Relaxed surfaces of Cr3NbS8 (R-3m)

Miller indices refer to the conventional cell with roughly a = 6.9 Å, c = 16.4 Å. A slab's termination, or an adsorbate's site, needn't be the most stable one. Unless it was free, the lattice is the bulk crystal's, which may come from another functional.

A (01-12) slab (9 Cr, 3 Nb and 24 S atoms, net moment 21 μB), relaxed in r2SCAN with the first 12 atoms held:
36
Lattice="6.7698 0 0 0 6.9131 0 0 0 26.9491" pbc="T T F"
S 0.262 0 12.247
S 0.282 3.457 12.226
S 3.537 0 12.321
Cr 1.91 1.728 12.273
S 3.558 3.457 12.3
Cr 1.91 5.185 12.273
Nb 0.29 0 14.691
Cr 3.675 0 14.691
S 2.022 1.724 14.659
S 5.327 1.724 14.723
S 2.022 5.189 14.659
S 5.327 5.189 14.723
S 3.771 0 7.224
S 6.759 0 7.249
S 6.716 3.457 7.438
S 3.729 3.457 7.456
Cr 5.259 1.611 7.787
Cr 5.259 5.302 7.787
S 1.78 1.683 9.831
S 1.78 5.23 9.831
Cr 0.133 3.457 9.866
Nb 3.287 3.457 9.915
S 5.265 1.762 9.971
S 5.265 5.151 9.971
S 3.76 3.457 16.892
S 0.301 3.457 17.024
S 3.808 0 17.075
Cr 5.449 1.679 17.118
Cr 5.449 5.234 17.118
S 0.321 0 17.175
Cr 0.398 3.457 19.185
Nb 3.583 3.457 19.156
S 5.437 1.861 19.545
S 5.437 5.052 19.545
S 1.943 1.881 19.8
S 1.943 5.032 19.8

A (11-23) slab (12 Cr, 4 Nb and 32 S atoms, net moment 28 μB), relaxed in r2SCAN with the first 19 atoms held:
48
Lattice="6.7698 0 0 -3.2401 11.4418 0 0 0 26.4515" pbc="T T F"
S 3.812 5.089 11.687
S -1.218 10.813 11.702
S 0.318 5.121 11.754
S 2.087 10.84 11.761
Cr 5.439 3.543 12.46
Cr 0.434 9.264 12.46
Nb 3.819 9.264 12.46
S 0.297 1.997 13.233
S 3.791 1.966 13.167
S -1.218 7.688 13.159
S 2.087 7.715 13.218
Cr 5.439 0.41 13.921
S -1.218 4.548 14.624
S 0.572 10.266 14.608
S 2.087 4.575 14.682
S 3.847 10.297 14.675
Cr 0.434 2.999 15.382
Nb 3.819 2.999 15.382
Cr 2.199 8.72 15.382
S 2.095 1.961 6.662
Cr 2.042 0.967 8.381
S 2.022 5.181 8.423
S 0.392 11.091 8.615
S -2.87 11.215 8.611
S -1.449 5.622 8.74
Cr 3.697 4.106 9.643
Nb 0.259 4.279 9.662
Cr -1.266 9.841 9.699
S 2.03 2.424 10.038
S 5.41 2.545 10.16
S 3.83 8.288 10.17
S 0.307 8.257 10.252
Cr -1.37 6.727 10.973
S 0.49 7.065 15.948
S 5.505 1.443 16.127
S 3.802 7.069 16.125
S 2.04 1.428 16.237
Cr 2.151 5.589 16.861
S 0.374 4.075 17.628
S 3.769 4.033 17.722
S 2.201 9.659 17.664
S -1.242 9.786 17.763
Cr 2.015 2.778 17.929
Nb 0.313 8.089 17.995
Cr 3.919 8.09 18.074
S 2.168 6.754 18.997
S -1.296 6.984 19.333
S 2.032 1.72 19.602

A (10-17) slab (15 Cr, 5 Nb and 40 S atoms, net moment 37 μB), relaxed in r2SCAN with the first 21 atoms held:
60
Lattice="6.9131 0 0 -3.4566 15.0016 0 0 0 25.6659" pbc="T T F"
Nb 0 5.979 11.134
Cr -1.728 13.48 11.134
Cr 1.728 13.48 11.134
S 1.732 0.814 11.633
S 5.181 0.814 11.633
S 0 8.35 11.729
S 3.457 8.365 11.754
Cr 3.457 10.693 12.225
S 0 13.035 12.721
S 3.457 13.02 12.696
S 1.724 5.569 12.818
S 5.189 5.569 12.818
Nb 3.457 0.404 13.316
Cr -1.728 7.905 13.316
Cr 1.728 7.905 13.316
S -1.732 10.241 13.815
S 1.732 10.241 13.815
S 0 2.79 13.937
S 3.457 2.775 13.911
Cr 0 5.118 14.407
S 0 7.445 14.878
S 0 7.616 6.574
S 3.457 10.807 7.221
S 0 4.087 7.267
Cr 0 6.161 7.927
S 2.415 1.864 8.045
S 4.498 1.864 8.045
Cr 1.678 3.902 9.045
Cr 5.235 3.902 9.045
Nb 3.457 11.671 9.207
S 1.726 6.249 9.293
S 5.188 6.249 9.293
S 3.457 13.987 9.443
S 0 13.938 9.536
Cr 3.457 1.192 10.14
S 0 3.475 10.529
S 3.457 3.632 10.494
S -1.688 11.089 10.592
S 1.688 11.089 10.592
S 3.457 7.452 15.019
S -1.707 14.999 15.012
S 1.707 14.999 15.012
Nb 3.457 9.736 15.329
Cr 1.771 2.291 15.483
Cr 5.142 2.291 15.483
S 0 12.237 15.721
S 3.457 12.362 15.727
S 1.776 4.683 16.051
S 5.137 4.683 16.051
Cr 0 14.496 16.592
S 3.457 1.758 17.14
Cr -1.73 12.008 17.054
Cr 1.73 12.008 17.054
S 0 1.768 17.151
Nb 0 4.075 17.421
S -1.958 9.957 17.476
S 1.958 9.957 17.476
S -1.531 13.633 18.341
S 1.531 13.633 18.341
S 0 4.858 19.433

A (12-32) slab (15 Cr, 5 Nb and 40 S atoms, net moment 35 μB), relaxed in r2SCAN with the first 18 atoms held:
60
Lattice="9.6758 0 0 -4.5339 10.7226 0 0 0 25.7254" pbc="T T F"
S -2.262 9.811 11.748
S 4.92 4.35 11.787
S 0.02 4.425 11.753
Cr 7.308 4.387 11.77
S 2.667 9.685 11.791
Cr 5.041 9.748 11.77
S 2.495 6.588 12.846
S -0.02 1.144 12.87
Cr 2.368 1.184 12.861
S 4.756 1.224 12.851
S -2.293 6.503 12.875
Nb 4.939 6.546 12.861
S 7.211 3.406 13.93
S 4.959 8.742 13.934
S 2.464 3.28 13.973
Cr 4.838 3.343 13.951
S 0.183 8.667 13.968
Cr 2.571 8.704 13.951
S 3.333 6.233 6.171
S 6.448 2.969 7.448
S 0.14 6.641 7.403
Cr 2.3 6.699 7.808
S -2.291 8.806 8.306
S 0.027 3.356 8.433
S 2.472 8.751 8.48
Nb -0.068 8.697 8.849
Cr 7.632 3.494 8.937
S 4.658 0.209 9.3
S -0.028 0.091 9.537
S 2.462 5.438 9.557
Cr 0.071 5.466 9.62
S 7.322 5.493 9.568
Cr -2.185 10.714 9.671
S 2.543 2.195 10.623
S 7.253 2.26 10.619
Cr 2.571 7.627 10.704
S 4.935 7.644 10.651
Nb 0.229 2.114 10.776
S 0.117 7.531 10.834
S 0.028 5.659 14.797
S 2.34 0.046 14.963
S 7.127 0.064 15.02
Nb 4.667 0.369 15.099
S 4.935 5.483 15.074
Cr 7.302 5.59 15.051
S -0.038 1.7 15.807
Cr 0.132 7.796 15.925
Cr 2.286 2.133 16.142
S 2.433 7.577 16.193
S 4.675 2.396 16.256
S -2.008 7.522 16.322
Nb -0.132 3.992 16.367
S 4.97 9.211 17.045
Cr 2.672 9.724 17.021
S 0.329 9.743 17.229
S 7.594 4.496 17.326
S 1.791 4.109 17.527
Cr -0.033 0.482 17.661
S 1.823 0.974 18.424
S 7.736 0.713 18.537
